Relaxed structures from a DFT study of Br on Te's site in free-standing monolayer GaTe

They can include metastable forms and reference structures, such as a clean host or a free molecule. Learned potentials proposed many of the starting structures, and made any amorphous part.

A slab (BrGa72Te71, charge -1), relaxed in HSE06:
144
Lattice="24.5458 0 0 -12.2729 21.2573 0 0 0 21" pbc="T T F"
Te 0 2.472 7.869
Te -2.064 5.959 8.025
Te 2.064 5.959 8.026
Te -10.218 20.058 7.993
Te 10.219 20.058 7.993
Te 4.096 2.346 8.067
Te 20.449 2.347 8.066
Te 8.18 2.355 8.098
Te 12.273 2.358 8.11
Te 16.366 2.356 8.098
Te 6.143 5.906 8.085
Te 10.23 5.901 8.107
Te 14.316 5.902 8.107
Te 18.402 5.906 8.085
Te 12.273 9.45 8.12
Te -4.103 9.469 8.08
Te 0 9.481 8.066
Te 4.102 9.469 8.08
Te 8.188 9.451 8.109
Te 16.357 9.451 8.109
Te -6.147 12.998 8.112
Te -2.052 13.006 8.096
Te 2.051 13.006 8.095
Te 6.147 12.998 8.111
Te 10.229 12.995 8.134
Te 14.317 12.995 8.134
Te -4.102 16.537 8.114
Te 0 16.537 8.099
Te 4.101 16.537 8.113
Te 8.219 16.543 8.148
Te -6.13 20.061 8.105
Te -2.044 20.073 8.098
Te 2.044 20.073 8.098
Te 6.13 20.061 8.103
Te -8.222 16.545 8.151
Te 12.273 16.534 8.167
Ga -2.006 3.559 9.19
Ga 2.005 3.559 9.191
Ga 0.001 0.138 9.349
Ga 6.121 3.535 9.33
Ga 18.425 3.535 9.329
Ga -4.098 7.105 9.316
Ga 0 7.105 9.28
Ga 4.098 7.105 9.316
Ga 8.181 7.086 9.349
Ga 16.365 7.086 9.349
Ga -2.051 10.642 9.33
Ga 2.051 10.642 9.329
Ga 0 14.178 9.346
Ga -8.236 21.21 9.308
Ga -4.099 21.243 9.35
Ga 4.099 21.243 9.349
Ga 8.236 21.21 9.307
Ga 10.22 3.535 9.354
Ga 14.326 3.535 9.354
Ga 12.273 7.086 9.36
Ga -6.141 10.64 9.351
Ga 6.141 10.64 9.351
Ga 10.228 10.637 9.371
Ga 14.318 10.637 9.371
Ga -8.184 14.198 9.378
Ga -4.101 14.178 9.357
Ga 4.101 14.178 9.356
Ga 8.184 14.197 9.378
Ga 12.273 14.179 9.397
Ga -6.17 17.7 9.369
Ga -2.051 17.712 9.352
Ga 2.05 17.712 9.351
Ga 6.168 17.7 9.368
Ga 10.309 17.822 9.438
Ga 14.23 17.826 9.443
Ga 0 21.246 9.353
Ga 12.274 19.759 11.216
Ga -2.075 3.605 11.647
Ga 2.074 3.605 11.648
Ga 0 7.101 11.733
Ga 6.099 3.529 11.782
Ga 10.212 3.532 11.807
Ga 14.333 3.532 11.806
Ga 18.446 3.529 11.782
Ga -4.093 7.088 11.768
Ga 4.093 7.088 11.769
Ga 8.176 7.077 11.801
Ga 12.273 7.079 11.812
Ga 16.37 7.077 11.801
Ga -6.128 10.617 11.802
Ga -2.048 10.632 11.782
Ga 2.048 10.632 11.782
Ga 6.128 10.618 11.802
Ga 10.225 10.628 11.823
Ga 14.321 10.628 11.824
Ga -8.163 14.159 11.83
Ga -4.094 14.172 11.811
Ga 0 14.173 11.798
Ga 4.094 14.172 11.81
Ga 8.163 14.16 11.83
Ga 12.273 14.174 11.847
Ga -6.144 17.703 11.824
Ga -2.044 17.711 11.804
Ga 2.044 17.711 11.804
Ga 6.145 17.703 11.823
Ga -8.262 21.188 11.766
Ga -4.103 21.238 11.8
Ga 0 21.245 11.805
Ga 4.103 21.238 11.799
Ga 8.262 21.188 11.765
Ga -10.171 17.717 11.897
Ga 10.175 17.719 11.892
Br 0 2.535 12.67
Te 4.006 2.347 12.978
Te 20.539 2.347 12.977
Te 8.151 2.355 13.043
Te 12.273 2.356 13.05
Te 16.395 2.355 13.042
Te -2.029 5.9 12.99
Te 2.029 5.901 12.991
Te 6.118 5.893 13.035
Te 18.428 5.893 13.035
Te -4.076 9.431 13.041
Te 0 9.44 13.018
Te 4.077 9.432 13.041
Te -2.041 12.983 13.047
Te 2.041 12.983 13.047
Te -6.155 20.09 13.036
Te 6.155 20.09 13.035
Te 10.221 5.896 13.056
Te 14.325 5.895 13.056
Te 8.171 9.433 13.058
Te 12.273 9.435 13.068
Te 16.375 9.433 13.058
Te -6.116 12.958 13.069
Te 6.116 12.959 13.068
Te 10.217 12.976 13.083
Te 14.329 12.976 13.084
Te -8.11 16.468 13.131
Te -4.076 16.532 13.063
Te 0 16.53 13.055
Te 4.077 16.533 13.062
Te 8.112 16.47 13.128
Te 12.273 16.527 13.085
Te -10.216 20.073 13.12
Te -2.047 20.075 13.057
Te 2.047 20.075 13.056
Te 10.216 20.073 13.117

A slab (BrGa72Te71, charge +1), relaxed in rev-vdW-DF2:
144
Lattice="24.6431 0 0 -12.3216 21.3416 0 0 0 21" pbc="T T F"
Te 0 2.372 7.951
Te 4.139 2.363 7.971
Te 8.222 2.372 8.02
Te 12.322 2.372 8.026
Te 16.421 2.373 8.02
Te 20.504 2.364 7.969
Te 6.169 5.933 8.02
Te 10.271 5.929 8.026
Te 14.372 5.929 8.026
Te 18.474 5.933 8.022
Te -2.063 5.959 7.97
Te 2.063 5.959 7.971
Te -4.112 9.491 8.02
Te 0 9.501 8.004
Te 4.112 9.491 8.02
Te 8.217 9.487 8.026
Te 12.322 9.485 8.029
Te 16.426 9.487 8.026
Te -6.162 13.041 8.026
Te -2.055 13.046 8.019
Te 2.055 13.046 8.019
Te 6.162 13.041 8.026
Te 10.268 13.038 8.026
Te 14.376 13.039 8.026
Te -8.212 16.592 8.02
Te -4.105 16.596 8.019
Te 0 16.599 8.02
Te 4.104 16.596 8.019
Te 8.211 16.591 8.019
Te 12.322 16.589 8.02
Te -10.246 20.133 7.971
Te -6.147 20.148 8.004
Te 6.146 20.148 8.005
Te 10.245 20.133 7.97
Te -2.05 20.155 8.019
Te 2.05 20.155 8.019
Ga 2.07 3.566 9.161
Ga 22.574 3.565 9.159
Ga 12.319 21.324 9.159
Ga 8.221 -0.002 9.295
Ga 12.321 0 9.303
Ga 16.42 -0.001 9.295
Ga 6.174 3.562 9.289
Ga 10.273 3.561 9.307
Ga 14.37 3.561 9.307
Ga 18.469 3.561 9.289
Ga -0.001 7.129 9.257
Ga 4.118 7.123 9.29
Ga 8.225 7.12 9.306
Ga 12.322 7.116 9.31
Ga 16.418 7.12 9.306
Ga 20.526 7.123 9.289
Ga -2.057 10.678 9.295
Ga 2.056 10.678 9.295
Ga 6.167 10.673 9.307
Ga 10.27 10.669 9.309
Ga 14.373 10.669 9.309
Ga 18.476 10.673 9.306
Ga -4.107 14.227 9.303
Ga 0 14.229 9.3
Ga 4.107 14.227 9.303
Ga 8.215 14.22 9.306
Ga 12.322 14.215 9.305
Ga 16.428 14.221 9.306
Ga -6.156 17.779 9.295
Ga -2.052 17.784 9.3
Ga 2.052 17.784 9.3
Ga 6.156 17.778 9.295
Ga 10.265 17.769 9.287
Ga 14.377 17.771 9.289
Ga -8.202 21.333 9.258
Ga 8.2 21.336 9.257
Ga 2.216 3.649 11.615
Ga 22.422 3.653 11.612
Ga 12.323 21.155 11.613
Ga 6.172 3.565 11.749
Ga 0.001 7.128 11.713
Ga 20.524 7.12 11.75
Ga 10.269 17.771 11.748
Ga -8.2 21.334 11.713
Ga 8.203 21.334 11.712
Ga 8.219 -0.001 11.752
Ga 12.322 0 11.761
Ga 16.424 -0.002 11.752
Ga 10.271 3.561 11.765
Ga 14.373 3.562 11.765
Ga 18.471 3.565 11.75
Ga 4.12 7.119 11.75
Ga 8.224 7.12 11.763
Ga 12.322 7.116 11.767
Ga 16.419 7.119 11.763
Ga -2.055 10.675 11.752
Ga 2.055 10.675 11.752
Ga 6.166 10.671 11.764
Ga 10.27 10.67 11.767
Ga 14.374 10.67 11.767
Ga 18.477 10.671 11.764
Ga -4.107 14.227 11.761
Ga 0 14.228 11.758
Ga 4.107 14.227 11.761
Ga 8.217 14.224 11.764
Ga 12.322 14.216 11.762
Ga 16.426 14.224 11.764
Ga -6.157 17.781 11.752
Ga -2.053 17.784 11.758
Ga 2.053 17.784 11.758
Ga 6.158 17.781 11.752
Ga 14.373 17.771 11.75
Br 0 2.372 12.581
Te 4.079 2.36 13.014
Te 8.206 2.369 13.037
Te 12.322 2.37 13.044
Te 16.438 2.368 13.037
Te 20.565 2.359 13.015
Te -2.03 5.908 13.014
Te 2.03 5.908 13.013
Te 6.159 5.927 13.035
Te 10.267 5.928 13.048
Te 14.376 5.928 13.048
Te 18.485 5.927 13.034
Te -4.101 9.479 13.037
Te 0 9.472 13.023
Te 4.101 9.479 13.037
Te 8.214 9.485 13.048
Te 12.322 9.485 13.049
Te 16.429 9.485 13.048
Te -6.16 13.043 13.044
Te -2.052 13.039 13.039
Te 2.052 13.039 13.039
Te 6.16 13.043 13.044
Te 10.268 13.043 13.047
Te 14.375 13.043 13.047
Te -8.217 16.608 13.037
Te -4.109 16.601 13.039
Te 0 16.599 13.039
Te 4.109 16.601 13.039
Te 8.217 16.608 13.036
Te 12.321 16.602 13.034
Te -10.273 20.187 13.014
Te -6.171 20.162 13.024
Te -2.057 20.156 13.038
Te 2.057 20.156 13.039
Te 6.172 20.162 13.022
Te 10.274 20.186 13.012

A slab (BrGa72Te71, net moment 1 μB), relaxed in rev-vdW-DF2:
144
Lattice="24.6431 0 0 -12.3216 21.3416 0 0 0 21" pbc="T T F"
Te 0 2.422 7.897
Te -10.236 20.123 7.9
Te 10.236 20.124 7.898
Te 4.124 2.361 7.982
Te 8.217 2.371 8.02
Te 12.321 2.371 8.031
Te 16.426 2.371 8.019
Te 20.519 2.361 7.982
Te 6.166 5.932 8.016
Te 10.27 5.928 8.029
Te 14.373 5.928 8.029
Te 18.477 5.932 8.016
Te -2.064 5.971 7.956
Te 2.064 5.971 7.957
Te -4.115 9.499 8.013
Te 0 9.51 8.001
Te 4.115 9.499 8.014
Te 8.22 9.489 8.032
Te 12.322 9.486 8.039
Te 16.423 9.489 8.032
Te -6.167 13.047 8.03
Te 6.166 13.046 8.03
Te 10.272 13.044 8.044
Te 14.371 13.044 8.044
Te -2.058 13.053 8.021
Te 2.058 13.053 8.021
Te -4.112 16.6 8.028
Te 0 16.603 8.023
Te 4.112 16.6 8.028
Te -6.153 20.147 8.021
Te 6.153 20.147 8.021
Te -2.052 20.156 8.02
Te 2.051 20.156 8.02
Te -8.239 16.603 8.064
Te 8.238 16.602 8.063
Te 12.322 16.603 8.073
Ga -0.001 -0.001 9.156
Ga -2.047 3.578 9.161
Ga 2.048 3.578 9.162
Ga 0 7.13 9.248
Ga 6.159 3.556 9.285
Ga 10.266 3.556 9.306
Ga 14.377 3.556 9.306
Ga 18.484 3.556 9.285
Ga -4.111 7.126 9.278
Ga 4.111 7.126 9.279
Ga 8.217 7.116 9.303
Ga 12.322 7.114 9.311
Ga 16.426 7.116 9.303
Ga -6.166 10.677 9.304
Ga -2.058 10.682 9.289
Ga 2.058 10.682 9.289
Ga 6.165 10.677 9.305
Ga 10.27 10.675 9.317
Ga 14.373 10.675 9.318
Ga -8.217 14.23 9.32
Ga -4.113 14.232 9.306
Ga 0 14.233 9.299
Ga 4.113 14.232 9.306
Ga 8.217 14.229 9.321
Ga 12.321 14.228 9.334
Ga -10.299 17.847 9.343
Ga -6.171 17.778 9.309
Ga -2.056 17.786 9.301
Ga 2.056 17.786 9.301
Ga 6.17 17.778 9.31
Ga 10.298 17.846 9.339
Ga -8.245 21.316 9.251
Ga -4.106 21.338 9.298
Ga 0 21.337 9.303
Ga 4.106 21.338 9.297
Ga 8.245 21.315 9.25
Ga 12.32 20.281 11.381
Ga 2.117 3.632 11.618
Ga 22.526 3.633 11.617
Ga 6.141 3.552 11.744
Ga 18.502 3.552 11.743
Ga -4.107 7.114 11.737
Ga 0 7.13 11.706
Ga 4.107 7.114 11.737
Ga -2.056 10.676 11.745
Ga 2.056 10.676 11.745
Ga -8.255 21.309 11.712
Ga 8.256 21.309 11.712
Ga 10.259 3.554 11.763
Ga 14.384 3.553 11.763
Ga 8.214 7.111 11.76
Ga 12.322 7.109 11.768
Ga 16.43 7.111 11.76
Ga -6.157 10.664 11.761
Ga 6.157 10.664 11.761
Ga 10.268 10.669 11.775
Ga 14.375 10.67 11.775
Ga -8.205 14.209 11.775
Ga -4.11 14.23 11.764
Ga 0 14.231 11.756
Ga 4.11 14.23 11.764
Ga 8.205 14.209 11.776
Ga 12.321 14.226 11.789
Ga -10.238 17.792 11.812
Ga -6.16 17.779 11.766
Ga -2.052 17.785 11.758
Ga 2.053 17.785 11.758
Ga 6.16 17.779 11.766
Ga 10.241 17.794 11.808
Ga -4.109 21.335 11.753
Ga 0 21.336 11.76
Ga 4.109 21.335 11.752
Br 0 2.442 12.549
Te 4.041 2.36 12.98
Te 8.191 2.368 13.031
Te 12.322 2.368 13.035
Te 16.452 2.368 13.03
Te 20.602 2.36 12.979
Te -2.031 5.92 12.999
Te 2.031 5.92 12.999
Te 6.147 5.921 13.024
Te 10.263 5.923 13.042
Te 14.38 5.923 13.041
Te 18.496 5.921 13.023
Te -4.096 9.472 13.028
Te 0 9.48 13.011
Te 4.096 9.473 13.028
Te 8.208 9.478 13.042
Te 12.322 9.477 13.05
Te 16.435 9.478 13.042
Te -6.148 13.024 13.048
Te -2.051 13.04 13.033
Te 2.051 13.04 13.033
Te 6.148 13.025 13.048
Te -4.1 16.602 13.042
Te 0 16.6 13.035
Te 4.101 16.602 13.042
Te -6.18 20.171 13.013
Te -2.056 20.157 13.038
Te 2.056 20.157 13.038
Te 6.18 20.171 13.012
Te 10.264 13.034 13.06
Te 14.379 13.035 13.06
Te -8.177 16.562 13.064
Te 8.179 16.563 13.062
Te 12.321 16.605 13.051
Te -10.236 20.164 13.102
Te 10.235 20.164 13.103

A slab (BrGa72Te71, charge -1), relaxed in rev-vdW-DF2:
144
Lattice="24.6431 0 0 -12.3216 21.3416 0 0 0 21" pbc="T T F"
Te 0 2.5 7.809
Te -2.077 5.995 8.002
Te 2.077 5.994 8.002
Te -10.276 20.149 8.001
Te 10.276 20.149 8.001
Te 4.119 2.353 8.051
Te 8.215 2.367 8.087
Te 12.321 2.37 8.102
Te 16.428 2.367 8.087
Te 20.524 2.353 8.051
Te 6.17 5.933 8.074
Te 10.271 5.928 8.1
Te 14.372 5.928 8.1
Te 18.473 5.933 8.074
Te -4.122 9.513 8.071
Te 0 9.527 8.053
Te 4.122 9.513 8.071
Te 8.223 9.494 8.105
Te 12.322 9.493 8.118
Te 16.42 9.494 8.105
Te -6.174 13.055 8.111
Te -2.061 13.062 8.09
Te 2.061 13.062 8.09
Te 6.174 13.055 8.11
Te 10.273 13.054 8.135
Te 14.37 13.054 8.136
Te -4.121 16.606 8.112
Te 0 16.606 8.093
Te 4.12 16.606 8.112
Te -6.157 20.142 8.1
Te 6.157 20.142 8.1
Te -2.052 20.155 8.09
Te 2.052 20.155 8.09
Te -8.258 16.617 8.155
Te 8.258 16.617 8.154
Te 12.321 16.612 8.184
Ga -2.007 3.577 9.17
Ga 2.007 3.577 9.17
Ga 6.146 3.552 9.342
Ga 18.497 3.552 9.342
Ga -4.115 7.137 9.33
Ga 0 7.136 9.283
Ga 4.115 7.137 9.33
Ga -2.06 10.686 9.346
Ga 2.06 10.686 9.346
Ga -8.276 21.294 9.326
Ga 8.276 21.294 9.325
Ga 0 0.201 9.42
Ga 10.26 3.551 9.371
Ga 14.383 3.551 9.371
Ga 8.213 7.117 9.367
Ga 12.321 7.117 9.38
Ga 16.43 7.117 9.367
Ga -6.166 10.685 9.373
Ga 6.166 10.685 9.373
Ga 10.269 10.685 9.396
Ga 14.374 10.685 9.396
Ga -4.117 14.237 9.38
Ga 0 14.237 9.366
Ga 4.117 14.237 9.38
Ga 12.322 14.243 9.428
Ga -8.219 14.258 9.405
Ga 8.219 14.258 9.405
Ga -6.193 17.776 9.394
Ga -2.058 17.787 9.371
Ga 2.058 17.787 9.371
Ga 6.192 17.777 9.393
Ga -4.116 21.33 9.368
Ga 0 21.332 9.371
Ga 4.116 21.33 9.368
Ga -10.337 17.905 9.469
Ga 10.336 17.904 9.468
Ga 12.322 19.821 11.25
Ga -2.082 3.609 11.635
Ga 2.082 3.609 11.635
Ga 0 7.126 11.741
Ga 6.125 3.542 11.799
Ga 10.252 3.547 11.828
Ga 14.391 3.547 11.828
Ga 18.519 3.542 11.799
Ga -4.106 7.11 11.786
Ga 4.106 7.11 11.786
Ga 8.207 7.106 11.824
Ga 12.322 7.109 11.837
Ga 16.436 7.106 11.824
Ga -6.15 10.657 11.828
Ga -2.055 10.673 11.803
Ga 2.055 10.673 11.803
Ga 6.15 10.657 11.828
Ga -4.11 14.229 11.838
Ga 0 14.23 11.823
Ga 4.11 14.229 11.837
Ga -2.05 17.784 11.828
Ga 2.05 17.784 11.828
Ga -8.299 21.272 11.788
Ga -4.119 21.324 11.822
Ga 0 21.331 11.827
Ga 4.119 21.324 11.822
Ga 8.299 21.272 11.788
Ga 10.266 10.673 11.853
Ga 14.377 10.673 11.853
Ga -8.195 14.213 11.861
Ga 8.195 14.214 11.861
Ga 12.322 14.236 11.882
Ga -10.19 17.791 11.938
Ga -6.165 17.778 11.854
Ga 6.165 17.778 11.853
Ga 10.19 17.791 11.937
Br 0 2.469 12.647
Te 4.018 2.36 13.013
Te 20.625 2.36 13.013
Te -2.029 5.908 13.021
Te 2.028 5.908 13.021
Te 8.182 2.366 13.09
Te 12.322 2.368 13.097
Te 16.461 2.366 13.09
Te 6.14 5.915 13.079
Te 10.26 5.92 13.104
Te 14.383 5.92 13.104
Te 18.503 5.915 13.079
Te -4.089 9.463 13.088
Te 0 9.472 13.059
Te 4.089 9.463 13.088
Te 8.203 9.471 13.109
Te 12.322 9.473 13.121
Te 16.441 9.471 13.109
Te -6.138 13.008 13.122
Te -2.048 13.033 13.096
Te 2.048 13.033 13.096
Te 6.138 13.008 13.122
Te 10.257 13.03 13.142
Te 14.385 13.03 13.142
Te -4.09 16.6 13.114
Te 0 16.597 13.105
Te 4.09 16.6 13.113
Te 12.321 16.604 13.138
Te -6.181 20.176 13.086
Te -2.054 20.157 13.106
Te 2.054 20.157 13.106
Te 6.181 20.176 13.086
Te -8.135 16.532 13.191
Te 8.135 16.532 13.191
Te -10.252 20.16 13.185
Te 10.252 20.161 13.185
